Relaxed crystal structures

ThIr5 (P6/mmm), relaxed in r2SCAN+rVV10:
{"group": "P6/mmm", "cell": {"a": 5.28, "c": 4.336}, "sites": [["Th", "1a", 0, 0, 0], ["Ir", "2c", "1/3", "2/3", 0], ["Ir", "3g", 0.5, 0, 0.5]]}

LaIr3B2 (P6/mmm), relaxed in r2SCAN+rVV10:
{"group": "P6/mmm", "cell": {"a": 5.555, "c": 3.092}, "sites": [["La", "1a", 0, 0, 0], ["B", "2c", "1/3", "2/3", 0], ["Ir", "3g", 0.5, 0, 0.5]]}

ThIr3Si2 (P6/mmm), relaxed in r2SCAN+rVV10:
{"group": "P6/mmm", "cell": {"a": 5.536, "c": 3.729}, "sites": [["Th", "1a", 0, 0, 0], ["Si", "2c", "1/3", "2/3", 0], ["Ir", "3g", 0.5, 0, 0.5]]}

LaIr3Si2 (P6/mmm), relaxed in r2SCAN+rVV10:
{"group": "P6/mmm", "cell": {"a": 5.613, "c": 3.662}, "sites": [["La", "1a", 0, 0, 0], ["Si", "2c", "1/3", "2/3", 0], ["Ir", "3g", 0.5, 0, 0.5]]}

ThPt5 (P6/mmm), relaxed in r2SCAN+rVV10:
{"group": "P6/mmm", "cell": {"a": 5.353, "c": 4.409}, "sites": [["Th", "1a", 0, 0, 0], ["Pt", "2c", "1/3", "2/3", 0], ["Pt", "3g", 0.5, 0, 0.5]]}

Th2Ir (P6/mmm), relaxed in r2SCAN+rVV10:
{"group": "P6/mmm", "cell": {"a": 7.283, "c": 3.871}, "sites": [["Th", "1a", 0, 0, 0], ["Ir", "2c", "1/3", "2/3", 0], ["Th", "3g", 0.5, 0, 0.5]]}

BaTh3Ir2 (P6/mmm), relaxed in r2SCAN+rVV10:
{"group": "P6/mmm", "cell": {"a": 7.454, "c": 3.894}, "sites": [["Ba", "1a", 0, 0, 0], ["Ir", "2c", "1/3", "2/3", 0], ["Th", "3g", 0.5, 0, 0.5]]}

LaTa3B2 (P6/mmm), relaxed in r2SCAN+rVV10:
{"group": "P6/mmm", "cell": {"a": 5.87, "c": 3.335}, "sites": [["La", "1a", 0, 0, 0], ["B", "2c", "1/3", "2/3", 0], ["Ta", "3g", 0.5, 0, 0.5]]}

ThIr3B2 (P6/mmm), relaxed in r2SCAN+rVV10:
{"group": "P6/mmm", "cell": {"a": 5.452, "c": 3.223}, "sites": [["Th", "1a", 0, 0, 0], ["B", "2c", "1/3", "2/3", 0], ["Ir", "3g", 0.5, 0, 0.5]]}

Th2Os (P6/mmm), relaxed in r2SCAN+rVV10:
{"group": "P6/mmm", "cell": {"a": 7.167, "c": 3.873}, "sites": [["Th", "1a", 0, 0, 0], ["Os", "2c", "1/3", "2/3", 0], ["Th", "3g", 0.5, 0, 0.5]]}

YIr3B2 (P6/mmm), relaxed in r2SCAN+rVV10:
{"group": "P6/mmm", "cell": {"a": 5.435, "c": 3.112}, "sites": [["Y", "1a", 0, 0, 0], ["B", "2c", "1/3", "2/3", 0], ["Ir", "3g", 0.5, 0, 0.5]]}
